Relaxed surfaces of P3Ga2BN8 (R3)

Miller indices refer to the conventional cell with roughly a = 13.0 Å, c = 8.6 Å. A slab's termination, or an adsorbate's site, needn't be the most stable one. Unless it was free, the lattice is the bulk crystal's, which may come from another functional.

A (11-20) slab (6 B, 12 Ga, 48 N and 18 P atoms), relaxed in r2SCAN with the first 36 atoms held:
84
Lattice="8.0438 0 0 3.0628 8.033 0 0 0 25.8457" pbc="T T F"
P 3.064 1.013 10.812
Ga 4.07 3.811 10.855
B 4.95 6.484 10.918
B 5.697 0.066 11.089
Ga 7.748 5.475 11.234
P 6.697 2.695 11.304
N 6.881 1.102 11.406
N 4.35 0.604 11.679
N 9.109 6.68 11.651
N 8.047 3.579 11.764
N 2.496 4.383 11.821
N 3.725 6.756 11.85
N 1.928 1.713 11.863
N 6.113 6.066 11.88
N 5.394 3.273 12.037
Ga 0.415 0.526 12.242
P 2.383 6.001 12.255
P 1.494 3.214 12.367
Ga 4.071 0.743 13.508
P 6.014 6.022 13.479
B 5.185 3.328 13.588
N 10.228 6.008 13.926
N 3.914 2.526 14.028
N 1.391 3.243 14.003
N 5.079 4.856 14.069
N 7.566 5.698 14.09
N 5.666 7.554 14.069
N 8.237 0.633 14.176
N 6.453 2.648 14.198
N 5.626 0.122 14.474
P 8.857 6.541 14.652
P 6.82 1.242 14.848
Ga 7.748 3.864 14.758
P 2.678 2.821 15.002
P 1.472 0.156 15.086
Ga 3.627 5.436 15.105
N 4.721 2.054 7.332
N 7.061 7.237 7.392
N 2.101 1.644 7.595
P 8.619 1.933 7.585
N 8.159 3.451 7.589
B 10.779 7.3 7.646
N 7.583 0.781 7.656
N 5.773 4.691 7.655
N 9.572 6.548 7.655
N 4.018 6.687 7.657
N 3.193 4.122 7.98
Ga 9.534 4.757 8.001
P 3.503 2.496 8.127
Ga 5.521 7.754 8.164
P 4.421 5.235 8.308
P 8.145 6.951 8.427
Ga 5.923 1.461 8.544
P 6.913 4.182 8.58
N 7.929 5.329 9.264
N 6.552 2.995 9.644
N 8.55 8.004 9.572
N 3.411 2.286 9.789
N 4.558 5.358 9.913
N 5.349 7.824 10.097
N 2.186 1.444 15.814
N 3.023 3.958 16.09
N 4.088 7.021 16.104
N 9.003 6.237 16.273
N 6.876 1.274 16.42
N 7.824 3.718 16.721
B 7.457 2.211 17.446
P 8.653 4.994 17.445
Ga 9.574 7.714 17.379
B 3.103 4.227 17.67
Ga 2.141 1.466 17.822
P 4.262 6.887 17.779
Ga 6.025 4.547 17.953
N 4.294 5.258 17.989
N 5.648 7.622 18.161
N 8.422 1.374 18.331
N 3.512 2.671 18.285
N 1.866 4.686 18.281
N 7.43 5.713 18.329
P 4.879 1.916 18.398
N 6.202 2.74 18.36
N 3.086 7.878 18.443
N 5.011 0.337 18.466
P 6.97 7.164 19.128

A (10-10) slab (9 B, 18 Ga, 72 N and 27 P atoms), relaxed in r2SCAN with the first 51 atoms held:
126
Lattice="8.5971 0 0 0 13.0182 0 0 0 25.1233" pbc="T T F"
N 4.774 8.663 10.521
N 8.019 8.676 10.637
N 8.019 4.394 10.728
N 5.153 12.966 10.733
N 4.774 4.502 10.775
P 6.401 11.9 10.766
N 1.908 12.871 10.802
N 2.119 4.778 10.902
P 0.725 11.815 10.944
Ga 3.506 11.919 10.899
B 2.091 1.394 10.988
Ga 7.876 1.538 10.978
P 4.904 1.609 10.986
N 7.85 12.623 10.978
P 0.67 4.957 11.634
Ga 6.371 5.062 11.552
P 3.59 5.153 11.619
N 3.481 1.711 11.726
N 6.347 6.934 11.667
N 0.889 1.955 11.82
N 3.755 6.731 11.832
B 4.957 7.732 11.762
N 6.211 2.068 11.933
N 0.48 6.576 11.874
P 7.769 7.626 11.949
Ga 2.145 7.668 11.892
N 6.211 10.883 12.049
N 0.889 10.841 12.204
N 3.481 10.882 12.462
P 4.904 10.293 12.921
N 4.98 8.693 12.997
Ga 7.876 10.321 12.986
N 0.661 4.23 13.105
B 2.091 10.402 13.106
N 3.526 4.48 13.16
P 0.725 2.559 13.293
N 6.392 4.308 13.349
N 7.846 8.492 13.296
N 2.114 8.851 13.321
Ga 3.506 2.547 13.405
P 6.401 2.671 13.455
N 7.85 2.126 13.976
N 1.908 2.154 14.279
N 5.153 2.167 14.395
P 3.536 5.391 14.524
N 2.288 6.457 14.491
N 5.153 10.904 14.486
N 1.908 11.011 14.533
N 7.639 6.362 14.56
Ga 0.64 5.41 14.657
N 7.85 11.287 14.66
P 0.619 5.192 6.719
P 3.646 5.124 6.848
N 2.321 10.879 6.881
N 4.78 6.399 7.009
N 8.064 6.404 7.008
P 7.776 8.141 7.005
N 7.578 10.874 6.977
N 2.108 5.988 7.05
N 4.974 11.423 7.156
Ga 0.659 11.301 7.493
Ga 6.428 5.826 7.643
Ga 2.067 7.687 7.699
B 4.903 7.668 7.668
P 3.504 11.383 7.731
P 6.442 11.575 7.75
N 0.575 0.306 8.026
N 6.656 0.253 7.974
N 6.323 8.047 8.032
N 3.725 8.382 8.14
N 3.282 0.08 8.164
N 0.481 8.561 8.201
B 7.871 0.941 8.339
N 0.487 4.3 8.281
Ga 4.978 0.924 8.357
N 3.785 4.309 8.368
P 1.923 0.723 8.721
N 6.358 4.309 8.692
P 7.819 3.766 9.136
Ga 2.159 3.881 9.133
N 7.814 2.14 9.215
B 4.93 3.883 9.289
N 3.549 10.756 9.343
N 6.388 11.023 9.411
N 2.072 2.007 9.593
N 4.959 2.324 9.559
P 3.583 9.146 9.592
Ga 6.386 9.099 9.634
N 0.671 10.845 9.598
P 0.661 9.221 9.702
N 2.114 8.647 10.234
P 6.42 5.373 14.677
N 4.948 6.122 14.773
B 7.815 7.957 14.801
P 2.004 8.13 14.762
Ga 5.019 8.14 14.788
Ga 3.543 11.334 15.448
P 0.737 11.482 15.443
N 0.597 8.207 15.519
P 6.402 11.35 15.51
N 6.631 8.484 15.596
N 6.318 13.015 15.555
Ga 7.967 0.983 15.745
N 3.208 4.221 15.724
N 3.332 8.572 15.661
P 5.106 1.011 15.775
N 3.663 0.247 15.889
P 1.864 3.1 15.863
N 0.981 0.02 15.976
N 0.465 3.949 15.971
N 6.502 4.471 16.032
B 2.297 0.739 16.278
B 7.62 3.575 16.336
Ga 4.864 3.635 16.455
N 7.179 2.292 16.848
N 2.223 2.021 16.897
N 6.306 10.751 16.933
N 5.683 2.03 17.022
N 1.377 10.501 17.014
N 2.594 10.549 17.047
P 6.447 9.071 17.165
P 3.458 8.54 17.363
Ga 0.62 8.441 17.534
N 4.953 8.631 17.705
N 2.289 7.909 18.129
N 7.56 8.635 18.158

A (13-41) slab (12 B, 24 Ga, 96 N and 36 P atoms), relaxed in r2SCAN with the first 69 atoms held:
168
Lattice="9.452 0 0 3.7519 15.1429 0 0 0 26.261" pbc="T T F"
N 2.602 6.996 10.762
P 5.696 11.319 10.792
N 4.338 2.413 10.878
P 8.322 5.45 11.01
N 9.925 12.8 10.958
P 6.752 14.203 10.989
N 9.032 3.983 11.113
Ga 5.333 0.738 11.29
N 7.707 8.79 11.315
Ga 11.69 10.027 11.441
N 5.301 14.775 11.374
P 10.665 7.104 11.534
N 3.836 9.075 11.564
N 11.769 14.317 11.647
Ga 3.98 13.479 11.683
B 1.293 1.171 11.756
N 10.343 8.713 11.886
Ga 6.46 7.448 11.982
N 7.93 14.612 11.996
N 2.846 4.332 12.188
P 3.485 2.859 12.253
N 5.775 10.68 12.301
N 7.592 5.906 12.408
P 8.882 9.276 12.351
P 9.94 12.209 12.448
N 9.355 1.337 12.456
N 8.846 10.91 12.506
N 6.648 1.258 12.608
P 8.083 0.389 12.674
N 2.46 1.695 12.658
Ga 9.048 3.133 12.849
N 10.596 6.19 12.847
P 4.738 9.465 12.828
N 11.425 11.493 12.761
B 1.928 4.935 13.358
N 5.568 8.239 13.414
N 4.679 2.947 13.457
Ga 7.192 11.355 13.458
N 4.188 12.767 13.486
B 8.087 14.08 13.46
N 7.279 3.578 13.648
N 9.441 13.228 13.586
P 6.183 2.349 13.731
N 6.841 13.168 13.701
N 8.577 8.585 13.816
N 0.96 3.829 13.897
P 7.239 5.232 13.927
P 3.109 11.622 13.949
N 3.819 10.155 14.052
Ga 9.572 6.911 14.228
N 5.788 5.805 14.313
N 11.946 14.962 14.254
Ga 2.725 1.056 14.379
N 4.323 0.105 14.502
P 5.452 13.276 14.473
Ga 4.468 4.509 14.621
N 2.804 5.346 14.585
B 5.532 7.343 14.694
N 5.13 14.886 14.824
N 8.417 5.642 14.934
Ga 10.699 13.621 14.921
N 7.085 10.505 15.126
N 6.262 1.71 15.239
P 7.724 9.032 15.191
P 9.369 0.306 15.29
N 11.831 12.079 15.347
N 9.333 1.94 15.445
P 0.975 3.238 15.387
N 4.142 7.509 15.395
N 5.677 8.737 6.977
N 5.14 0.47 7.564
N 7.826 0.867 7.728
N 9.165 5.577 7.709
B 6.268 7.766 7.795
N 5.797 6.422 7.946
N 3.796 11.479 7.911
N 0.746 0.66 8.004
N 2.354 6.407 8.008
B 9.07 1.534 8.094
Ga 4.729 9.9 8.051
P 10.632 5.385 8.204
N 8.586 12.992 8.204
Ga 12.712 14.43 8.152
N 3.431 2.629 8.339
P 6.381 1.043 8.378
Ga 7.544 3.95 8.593
Ga 9.003 7.272 8.645
P 8.487 14.468 8.605
N 9.046 2.863 8.683
N 7.427 8.21 8.664
N 10.475 8.524 8.744
N 6.132 2.659 8.817
Ga 2.324 1.231 8.882
P 2.412 7.712 8.924
N 3.736 8.499 9.127
B 10.233 9.883 9.245
P 3.043 11.782 9.249
P 4.544 3.066 9.316
N 11.821 13.287 9.285
N 1.559 4.412 9.396
P 5.663 5.97 9.445
N 8.867 10.277 9.52
N 7.164 14.911 9.534
N 4.612 4.715 9.628
P 7.521 9.394 9.743
N 6.132 10.238 9.653
N 11.349 10.692 9.729
Ga 8.572 12.123 9.802
N 9.952 15.097 9.763
N 7.167 5.31 9.878
P 9.984 3.226 9.962
B 10.889 13.856 10.416
N 1.357 2.02 10.478
Ga 3.015 5.123 10.523
N 9.396 6.597 10.537
B 4.127 8.051 10.514
N 5.26 7.082 10.603
N 4.159 11.875 10.583
N 6.788 12.538 10.755
N 2.489 2.549 15.625
N 10.91 7.447 15.586
N 6.692 7.878 15.638
P 2.885 6.541 15.668
P 5.21 0.549 15.769
Ga 3.867 9.306 15.804
N 5.349 12.416 15.821
N 8.978 9.126 16.294
B 6.171 11.222 16.269
B 8.702 5.062 16.413
N 9.956 14.517 16.38
Ga 7.662 2.247 16.545
N 4.724 3.763 16.453
N 9.997 4.245 16.558
N 11.63 9.778 16.612
N 7.413 4.116 16.721
P 10.464 8.57 16.7
N 12.731 14.66 16.658
P 3.55 2.601 16.892
N 5.149 10.231 16.905
P 11.429 11.379 16.885
N 4.285 1.159 16.971
P 5.953 4.558 17.06
N 3.024 5.979 17.225
Ga 4.47 13.279 17.311
N 8.724 6.248 17.398
Ga 7.159 7.232 17.37
N 7.139 11.658 17.406
P 11.264 14.88 17.465
N 9.958 11.523 17.603
Ga 8.413 10.315 17.684
N 5.723 5.931 17.772
N 7.393 1.169 18.04
P 5.55 9.137 17.983
N 12.282 12.374 17.955
Ga 1.831 4.467 18.053
N 4.421 8.119 18.203
P 7.285 13.031 18.169
N 2.869 2.899 18.28
N 10.391 8.115 18.255
B 9.878 12.793 18.313
N 6.033 13.977 18.269
P 4.111 6.489 18.435
P 9.887 6.611 18.442
N 7.068 8.933 18.419
N 11.243 13.412 18.373
N 8.669 13.396 18.792
Ga 3.275 0.775 18.906
N 10.512 5.568 19.362

A (3-1-21) slab (9 B, 18 Ga, 72 N and 27 P atoms), relaxed in r2SCAN with the first 52 atoms held:
126
Lattice="8.0438 0 0 0.5723 13.6953 0 0 0 26.1355" pbc="T T F"
P 5.794 2.519 10.919
N 2.603 3.687 10.888
N 5.394 7.954 10.883
N 8.521 13.291 10.937
Ga 4.071 5.029 10.974
P 1.494 7.746 11.145
N 2.496 9.033 11.221
Ga 7.748 10.273 11.223
B 4.95 11.311 11.425
N 5.357 12.863 11.356
N 5.626 4.024 11.53
N 0.194 4.615 11.51
P 1.472 3.762 12.084
N 6.113 10.486 12.072
N 5.95 1.517 12.219
N 1.065 11.135 12.162
N 3.914 6.351 12.28
B 5.185 7.265 12.274
B 0.716 12.651 12.343
P 6.82 4.831 12.391
P 2.383 10.251 12.371
N 3.725 11.107 12.373
N 0.996 2.24 12.474
N 6.453 6.378 12.487
P 6.127 13.615 12.549
N 1.391 6.994 12.599
N 7.413 12.844 13.117
N 1.9 13.411 13.114
N 2.186 4.543 13.328
P 2.678 6.148 13.277
N 5.079 8.381 13.423
P 6.014 9.687 13.458
Ga 7.748 7.181 13.558
Ga 3.478 12.508 13.576
N 4.418 0.037 13.806
P 1.144 1.166 13.781
N 7.078 4.15 13.817
N 7.566 9.112 13.842
N 2.184 9.463 13.845
Ga 6.56 2.361 13.916
N 2.494 1.726 14.606
Ga 3.627 8.399 14.61
N 7.885 1.326 14.701
P 0.813 9.586 14.737
N 5.666 10.755 14.706
N 2.967 6.663 14.755
Ga 7.134 12.097 14.792
P 3.984 1.118 14.963
N 4.987 2.406 15.039
Ga 2.195 3.646 15.04
B 7.441 4.684 15.243
N 7.848 6.235 15.174
N 5.051 1.424 6.952
N 7.663 2.025 7.472
P 6.417 1.062 7.573
Ga 4.734 3.135 7.582
N 2.423 5.67 7.618
N 5.534 11.249 7.622
B 2.062 4.374 8.03
N 3.027 3.293 8.267
N 6.136 4.172 8.29
N 3.491 8.128 8.366
P 4.091 11.521 8.361
P 7.487 3.211 8.531
N 1.475 12.895 8.546
N 0.73 4.127 8.597
P 3.11 6.639 8.662
N 3.91 13.128 8.673
N 6.976 13.618 8.704
N 6.502 8.941 8.759
B 5.823 5.496 8.905
P 6.232 10.482 8.852
B 2.594 13.654 8.922
N 4.424 5.752 9.264
N 6.901 6.366 9.323
P 8.247 12.728 9.433
N 7.539 11.228 9.537
Ga 4.738 0.056 9.698
N 1.983 1.266 9.708
P 2.949 2.536 9.713
Ga 0.463 5.536 9.799
P 6.678 7.877 9.941
N 4.776 10.751 9.914
N 4.524 2.027 10.004
N 7.159 2.453 10.025
N 1.976 6.645 10.035
Ga 4.02 8.907 9.978
Ga 0.473 1.338 10.836
N 8.05 8.35 10.806
N 0.649 11.112 15.257
N 3.242 11.675 15.363
N 0.524 3.849 15.875
P 4.58 10.905 15.96
B 7.626 0.602 16.122
N 6.155 4.588 16.087
N 0.944 8.598 16.066
N 6.961 13.399 16.116
P 4.946 3.614 16.205
N 3.47 4.428 16.207
B 3.161 6.021 16.183
N 4.15 9.294 16.274
P 1.796 11.852 16.253
N 1.457 13.445 16.34
N 3.887 0.381 16.39
P 0.591 6.974 16.418
N 1.923 6.241 16.926
N 4.443 6.781 16.955
Ga 2.211 0.738 17.091
N 7.488 1.736 17.192
Ga 6.177 6.131 17.162
N 5.272 11.616 17.167
P 5.74 13.159 17.19
P 0.338 3.082 17.331
P 3.961 8.207 17.485
N 1.972 2.506 17.59
N 4.672 3.031 17.745
Ga 1.7 9.484 17.705
N 1.878 11.239 17.69
N 7.749 6.871 17.802
P 3.135 3.636 18.009
Ga 5.975 1.701 18.283
N 7.864 4.004 18.497
Ga 1.102 5.407 18.496
N 5.288 0.072 18.637
N 2.894 8.34 18.58
N 2.791 4.666 19.074

A (0001) slab (12 B, 24 Ga, 96 N and 36 P atoms), relaxed in r2SCAN with the first 78 atoms held:
168
Lattice="13.0182 0 0 6.5091 11.2741 0 0 0 24.345" pbc="T T F"
Ga 5.41 1.452 9.996
N 8.22 2.279 9.971
N 4.373 3.016 9.971
N 10.99 3.713 10.017
Ga 9.056 3.959 9.996
P 11.9 5.078 10.026
Ga 5.062 5.863 9.996
N 6.934 5.979 9.971
N 17.326 7.661 10.017
P 15.689 7.767 10.026
P 11.466 9.704 10.026
N 10.739 11.174 10.017
P 2.559 0.089 10.081
P 11.662 2.172 10.081
P 5.306 9.013 10.081
N 13.24 2.385 10.245
N 8.464 9.889 10.245
N 17.351 10.273 10.245
N 2.154 1.074 11.264
N 11.011 1.328 11.264
N 6.362 8.872 11.264
P 8.118 1.54 11.394
B 14.241 2.315 11.447
P 3.783 3.474 11.394
P 7.626 6.261 11.394
B 7.903 9.057 11.447
B 16.911 11.175 11.447
N 8.851 0.116 11.47
N 2.184 3.551 11.47
N 12.623 5.29 11.475
Ga 14.556 5.29 11.501
Ga 10.321 7.297 11.501
N 8.492 7.607 11.47
N 15.144 8.287 11.475
N 11.287 8.971 11.475
Ga 14.177 9.961 11.501
N 6.457 1.286 11.644
N 8.676 4.949 11.644
N 4.394 5.039 11.644
N 8.577 2.486 12.701
N 4.374 2.603 12.701
N 6.576 6.185 12.701
N 13.443 2.221 12.837
N 8.22 9.796 12.837
N 17.391 10.532 12.837
Ga 2.547 0.201 12.862
P 5.391 1.32 12.892
Ga 11.571 2.105 12.862
N 10.817 3.902 12.882
P 9.18 4.009 12.892
P 11.815 5.255 12.946
P 4.957 5.946 12.892
N 17.248 7.416 12.882
P 15.577 7.605 12.946
Ga 5.41 8.968 12.862
P 11.662 9.688 12.946
N 10.99 11.229 12.882
N 14.973 6.131 13.111
N 10.841 6.515 13.111
N 13.24 9.902 13.111
N 12.871 5.114 14.13
N 15.172 8.59 14.13
N 11.011 8.844 14.13
N 6.114 1.531 14.341
P 14.135 2.502 14.26
N 15.001 3.849 14.336
N 8.635 4.529 14.341
N 4.778 5.213 14.341
B 14.412 5.299 14.313
B 10.402 7.417 14.313
N 8.851 7.632 14.336
P 8.118 9.056 14.26
B 14.241 9.832 14.313
P 16.802 10.99 14.26
N 15.202 11.067 14.336
Ga 8.047 1.531 14.366
Ga 3.812 3.539 14.366
Ga 7.668 6.203 14.366
N 4.396 0.133 6.854
N 10.705 3.741 6.854
N 4.426 7.4 6.854
N 13.164 2.671 6.976
N 8.749 9.812 6.976
N 17.141 10.065 6.976
Ga 12.43 5.706 7.096
N 14.356 6.133 7.101
N 11.152 7.049 7.101
Ga 14.88 7.912 7.096
Ga 11.745 8.93 7.096
N 13.547 9.366 7.101
P 11.689 2.551 7.347
P 17.983 8.847 7.347
P 9.383 11.15 7.347
P 5.084 1.535 7.393
N 8.582 2.224 7.38
N 4.144 2.73 7.38
P 9.147 3.635 7.393
P 5.297 6.104 7.393
N 6.801 6.321 7.38
N 6.338 1.339 8.319
N 8.69 4.819 8.319
N 4.5 5.116 8.319
N 8.445 0.059 8.549
B 7.89 1.499 8.535
B 3.862 3.692 8.535
N 2.337 3.931 8.549
P 14.598 5.325 8.549
B 7.775 6.083 8.535
P 10.331 7.243 8.549
N 8.745 7.284 8.549
P 14.126 9.98 8.549
N 2.242 0.769 8.567
N 11.231 1.557 8.567
Ga 14.22 2.425 8.574
N 6.054 8.948 8.567
Ga 8.008 9.02 8.574
Ga 16.826 11.103 8.574
N 12.968 5.026 8.815
N 15.2 8.717 8.815
N 10.887 8.805 8.815
N 15.109 6.247 9.816
N 10.873 6.34 9.816
N 13.072 9.962 9.816
N 2.19 1.212 14.497
N 10.874 1.29 14.497
N 6.464 8.771 14.497
N 13.064 2.484 15.463
N 8.637 9.992 15.463
N 17.353 10.072 15.463
N 14.795 5.936 15.707
N 10.761 6.767 15.707
N 13.498 9.845 15.707
N 4.283 0.179 15.829
P 2.632 0.251 15.8
P 11.485 2.154 15.8
N 10.722 3.62 15.829
N 4.522 7.475 15.829
P 5.411 8.869 15.8
P 5.328 1.471 15.903
P 9.08 3.878 15.903
Ga 11.857 5.218 15.852
P 5.119 5.925 15.903
Ga 15.589 7.659 15.852
Ga 11.609 9.67 15.852
N 8.45 2.395 16.005
N 4.358 2.759 16.005
N 6.719 6.12 16.005
B 7.851 1.353 16.884
B 3.755 3.799 16.884
P 14.406 4.888 16.884
B 7.921 6.122 16.884
P 10.049 7.628 16.884
P 14.6 10.032 16.884
N 6.452 1.227 16.966
N 8.73 4.974 16.966
N 4.346 5.073 16.966
N 1.838 0.428 17.203
N 11.729 1.378 17.203
Ga 13.811 1.994 17.201
N 5.961 9.469 17.203
Ga 7.84 9.59 17.201
Ga 17.404 10.964 17.201
N 8.716 0.186 17.298
N 2.312 3.633 17.298
N 12.939 4.781 17.333
N 8.499 7.455 17.298
N 15.426 8.815 17.333
N 10.69 8.952 17.333

A (4-3-11) slab (12 B, 24 Ga, 96 N and 36 P atoms), relaxed in r2SCAN with the first 64 atoms held:
168
Lattice="9.452 0 0 3.7519 15.1429 0 0 0 25.5921" pbc="T T F"
B 8.574 8.456 10.631
P 4.156 10.739 10.722
Ga 5.333 1.735 10.804
B 1.293 2.369 10.761
N 2.46 3.4 10.923
N 5.617 10.023 10.866
P 9.464 11.228 10.877
N 9.355 3.017 11.074
P 6.183 4.645 11.092
N 8.545 12.613 11.112
N 6.648 3.085 11.231
P 10.427 6.491 11.446
N 9.928 8.017 11.372
N 7.328 8.068 11.491
N 11.811 13.668 11.518
N 1.549 1.103 11.715
N 4.675 7.649 11.666
B 10.893 14.957 11.788
P 3 0.443 11.916
P 8.083 2.589 11.948
P 5.939 8.735 11.894
Ga 11.186 9.301 11.909
N 8.017 1.026 12.243
N 4.178 1.483 12.233
N 2.46 6.283 12.198
N 10.294 10.91 12.198
N 3.851 11.441 12.182
Ga 2.725 4.333 12.504
N 6.262 5.413 12.539
N 9.333 5.717 12.491
Ga 7.679 6.736 12.745
P 12.45 12.79 12.703
P 3.596 7.286 12.847
Ga 0.229 0.525 12.916
Ga 8.561 13.426 12.866
N 6.792 14.326 13.025
N 9.925 14.677 12.986
N 4.323 3.829 13.321
N 8.194 3.456 13.385
N 2.866 8.659 13.374
N 5.87 9.179 13.431
N 4.192 13.78 13.394
B 4.335 2.283 13.569
P 9.369 4.567 13.661
Ga 4.846 10.705 13.742
B 10.258 11.339 13.7
N 1.378 3.851 13.804
P 5.225 5.056 13.815
N 11.425 12.37 13.862
N 8.868 11.988 14.013
P 5.696 13.615 14.031
N 4.306 6.441 14.051
N 6.161 12.056 14.17
N 5.689 1.844 14.311
P 6.188 0.319 14.384
N 3.089 1.896 14.429
N 7.572 7.496 14.457
N 0.436 1.476 14.605
B 6.654 8.784 14.727
N 10.514 10.074 14.654
P 1.7 2.563 14.832
Ga 6.947 3.128 14.847
P 2.513 9.413 14.855
P 7.596 11.559 14.886
P 9.063 5.11 7.04
Ga 3.683 10.727 7.15
N 11.556 11.541 7.154
N 9.207 0.935 7.346
N 3.465 0.734 7.353
N 5.507 11.222 7.366
N 7.717 5.948 7.501
N 8.976 10.801 7.456
N 10.386 6.026 7.58
Ga 8.362 12.512 7.595
N 3.925 9.057 7.95
N 6.132 9.929 7.862
B 12.929 14.752 7.936
N 6.123 1.083 7.958
P 4.601 1.498 8.042
N 9.094 3.655 8.124
Ga 9.768 7.644 8.113
P 10.504 10.813 8.073
N 4.788 13.974 8.088
P 9.621 2.157 8.187
B 5.321 8.774 8.192
N 10.803 9.18 8.314
P 5.321 12.485 8.545
N 11.703 14.285 8.542
N 2.829 4.667 8.57
Ga 2.22 0.297 8.7
N 5.731 7.422 8.744
Ga 7.759 9.904 8.713
N 9.024 13.845 8.721
B 1.902 5.773 8.822
P 7.174 6.643 8.824
N 6.916 12.605 8.946
P 10.272 14.989 8.894
P 2.761 8.699 9.008
N 8.26 7.918 9.162
N 1.233 1.8 9.314
N 4.393 2.523 9.267
N 2.722 7.141 9.279
N 10.497 11.576 9.585
N 4.186 11.972 9.636
P 3.455 3.861 9.721
Ga 11.89 12.882 9.798
Ga 8.972 4.45 9.914
P 7.9 13.533 9.936
N 7.246 5.42 10.044
Ga 4.417 6.683 9.973
N 10.338 5.699 10.054
N 2.956 9.637 10.381
N 8.593 9.991 10.378
N 7.062 14.835 10.398
N 6.385 0.198 10.468
N 4.684 4.817 10.455
N 7.685 0.112 15.096
N 6.089 4.785 15.127
N 9.075 5.247 15.155
N 7.548 9.995 15.171
N 3.684 10.46 15.225
Ga 11.755 13.367 15.423
N 5.788 14.407 15.436
N 8.855 14.699 15.434
Ga 3.46 0.545 15.648
P 8.182 6.566 15.62
P 8.834 1.073 15.821
Ga 4.295 7.328 15.926
N 2.458 8.106 15.908
N 5.721 8.529 15.914
Ga 9.18 9.551 15.969
N 8.029 2.415 16.288
N 7.763 12.406 16.303
N 3.885 12.843 16.316
N 1.692 3.016 16.361
N 9.27 7.596 16.527
B 3.908 11.328 16.573
B 6 5.134 16.683
P 8.871 13.583 16.66
P 4.742 14.146 16.738
N 10.4 12.929 16.769
Ga 10.016 4.444 16.867
N 4.56 5.733 16.934
N 7.183 6.203 16.865
N 0.067 0.272 16.994
N 1.886 5.828 17.135
P 10.896 7.459 17.103
N 5.218 10.886 17.226
P 10.616 11.417 17.342
N 3.102 1.191 17.417
B 2.677 2.587 17.4
N 6.241 3.871 17.446
P 5.611 9.295 17.396
P 3.278 5.044 17.489
N 12.125 10.984 17.541
P 7.701 3.441 17.559
N 9.434 10.505 17.592
Ga 6.457 12.148 17.609
Ga 7.679 7.66 17.916
N 5.765 13.879 18.013
N 8.395 14.215 18.029
N 4.443 8.458 18.092
N 3.209 3.671 18.171
N 8.903 4.064 18.297
N 6.974 9.276 18.282
Ga 2.856 9.26 18.374
P 7.043 15.038 18.442
N 10.912 8.099 18.51
